Relaxed structures: ZrGe2 on InAs(001)

The contact is strained to fit the semiconductor's face, in one or more orientations, and the learned potential PET-MAD chose the terminations. DFT then relaxed each cell, with the semiconductor's middle held.

A periodic cell with two interfaces (As37Ge31In32Zr20), relaxed in r2SCAN:
120
Lattice="8.6379 0 0 0 8.6379 0 0.1999 0.0382 39.2567" pbc="T T T"
In 2.16 2.159 0.763
In 6.478 2.159 0.763
In 2.16 6.478 0.763
In 6.478 6.478 0.763
As 2.16 4.319 2.291
As 6.478 4.319 2.291
As 2.16 8.638 2.291
As 6.478 8.638 2.291
In 4.319 4.319 3.817
In 8.638 4.319 3.817
In 4.319 8.638 3.817
In 8.638 8.638 3.817
As 4.319 2.16 5.344
As 8.638 2.16 5.344
As 4.319 6.478 5.344
As 8.638 6.478 5.344
In 6.511 2.1 6.848
In 2.124 2.252 6.87
In 6.463 6.361 6.858
In 2.166 6.559 6.913
As 6.289 8.545 8.329
As 1.975 0.121 8.435
As 6.659 4.223 8.387
As 2.29 4.392 8.443
In 4.186 0.704 9.806
In 4.487 3.677 9.83
In 8.361 8.515 9.922
In 0.183 4.238 10.054
As 0.189 6.562 11.855
As 7.247 1.27 12.024
As 5.354 4.799 12.07
As 3.717 8.225 12.118
Ge 1.9 3.08 12.309
Zr 4.55 2.178 12.861
Zr 7.983 3.908 12.928
Zr 2.848 5.682 12.935
Zr 1.08 0.462 12.982
Zr 6.267 7.369 12.951
Ge 5.4 0.456 15.083
Ge 2.816 1.331 15.079
Ge 0.217 2.192 15.101
Ge 6.248 3.038 15.067
Ge 3.655 3.923 15.07
Ge 1.065 4.788 15.076
Ge 7.111 5.657 15.089
Ge 4.534 6.505 15.098
Ge 1.938 7.36 15.099
Ge 7.989 8.23 15.103
Zr 7.102 1.332 17.27
Zr 1.94 3.053 17.263
Zr 5.398 4.777 17.264
Zr 0.206 6.509 17.281
Zr 3.665 8.238 17.269
Ge 1.072 0.463 17.951
Ge 4.523 2.191 17.956
Ge 7.98 3.917 17.963
Ge 2.799 5.642 17.957
Ge 6.254 7.373 17.961
Ge 2.796 1.324 19.727
Ge 6.249 3.053 19.732
Ge 1.072 4.782 19.729
Ge 4.523 6.506 19.723
Ge 7.979 8.235 19.723
Zr 5.39 0.453 20.44
Zr 0.206 2.188 20.428
Zr 3.659 3.924 20.441
Zr 7.115 5.644 20.441
Zr 1.933 7.374 20.442
Ge 1.06 0.455 22.618
Ge 7.13 1.339 22.614
Ge 4.523 2.188 22.597
Ge 1.917 3.037 22.614
Ge 7.988 3.922 22.618
Ge 5.374 4.792 22.625
Ge 2.792 5.634 22.628
Ge 0.205 6.508 22.61
Ge 6.255 7.381 22.629
Ge 3.674 8.224 22.625
Zr 2.833 1.313 24.738
Zr 6.214 3.064 24.738
Zr 1.062 4.791 24.766
Zr 4.523 6.507 24.833
Zr 7.984 8.224 24.767
As 5.424 0.573 25.64
As 3.623 3.803 25.645
As 7.124 5.69 25.613
As 1.923 7.325 25.612
As 0.204 2.189 25.88
In 6.742 1.9 27.752
In 2.296 2.488 27.754
In 5.991 6.325 27.909
In 3.052 6.699 27.911
As 2.489 0.262 29.301
As 6.551 4.125 29.302
As 2.258 4.559 29.354
As 6.781 8.467 29.352
In 8.717 4.368 30.84
In 0.322 8.66 30.839
In 4.611 0.096 30.876
In 4.428 4.292 30.876
As 0.2 2.195 32.364
As 4.519 2.194 32.441
As 0.2 6.515 32.382
As 4.519 6.514 32.351
In 2.359 2.198 33.912
In 6.678 2.198 33.912
In 2.359 6.517 33.912
In 6.678 6.517 33.912
As 2.359 0.038 35.439
As 6.678 0.038 35.439
As 2.359 4.357 35.439
As 6.678 4.357 35.439
In 0.2 0.038 36.966
In 4.519 0.038 36.966
In 0.2 4.357 36.966
In 4.519 4.357 36.966
As 0.2 2.198 38.493
As 4.519 2.198 38.493
As 0.2 6.517 38.493
As 4.519 6.517 38.493
